Relaxed surfaces of PdMg2F6 (P42/mnm)

Miller indices refer to the conventional cell with roughly a = 4.7 Å, c = 9.5 Å. A slab's termination, or an adsorbate's site, needn't be the most stable one. Unless it was free, the lattice is the bulk crystal's, which may come from another functional.

A (100) slab with CO added as an adsorbate (CF48Mg16OPd8, net moment 2 μB), relaxed in r2SCAN with the first 42 atoms held:
74
Lattice="-9.5282 0 0 -4.7641 -9.4497 0 0 0 23.4152" pbc="T T F"
F -11.365 -6.28 5.8
F -6.601 -6.28 5.8
F -6.601 -3.17 5.8
F -1.837 -3.17 5.8
F -6.238 0 6.019
F -1.474 0 6.019
Pd -7.435 -4.725 6.722
Pd -2.67 -4.725 6.722
Mg -11.721 -7.87 6.886
Mg -6.957 -7.87 6.886
Mg -6.957 -1.58 6.886
Mg -2.193 -1.58 6.886
F -8.034 0 7.604
F -3.27 0 7.604
F -8.191 -6.369 7.698
F -3.427 -6.369 7.698
F -8.191 -3.08 7.698
F -3.427 -3.08 7.698
F -10.456 -7.729 8.337
F -5.692 -7.729 8.337
F -5.692 -1.721 8.337
F -0.928 -1.721 8.337
F -10.378 -4.725 8.574
F -5.614 -4.725 8.574
Pd -9.408 0 9.246
Pd -4.644 0 9.246
Mg -9.467 -6.261 9.282
Mg -4.703 -6.261 9.282
Mg -9.467 -3.188 9.282
Mg -4.703 -3.188 9.282
F -13.134 -7.721 10.103
F -8.37 -7.721 10.103
F -8.469 -4.725 10.11
F -3.705 -4.725 10.11
F -8.37 -1.728 10.103
F -3.606 -1.728 10.103
F -10.752 -6.453 10.811
F -5.988 -6.453 10.811
F -10.752 -2.997 10.811
F -5.988 -2.997 10.811
F -6.087 0 10.805
F -1.323 0 10.805
Mg -11.846 -7.918 11.63
Mg -7.103 -7.905 11.639
Mg -7.084 -1.537 11.628
Mg -2.323 -1.535 11.622
Pd -11.824 -4.724 11.653
Pd -7.041 -4.73 11.673
F -8 -0.006 12.338
F -3.243 0.001 12.326
F -3.324 -6.494 12.591
F -8.107 -6.435 12.594
F -8.084 -2.999 12.555
F -3.339 -2.964 12.575
F -10.56 -7.852 13.204
F -5.832 -7.802 13.226
F -10.45 -4.694 13.218
F -5.84 -1.664 13.242
F -1.058 -1.629 13.212
F -5.667 -4.731 13.316
Mg -4.604 -6.316 14.007
Mg -4.585 -3.16 14.02
Mg -9.366 -3.121 13.979
Mg -9.421 -6.315 14.055
Pd -5.062 -9.443 14.19
Pd -5.02 -0.034 14.178
F -8.685 -4.693 14.862
F -3.859 -4.75 14.891
F -8.859 -7.958 15.039
F -4.223 -7.889 15.116
F -8.989 -1.551 15.098
F -4.197 -1.586 15.111
C -11.01 -6.324 15.899
O -11.549 -6.397 16.878
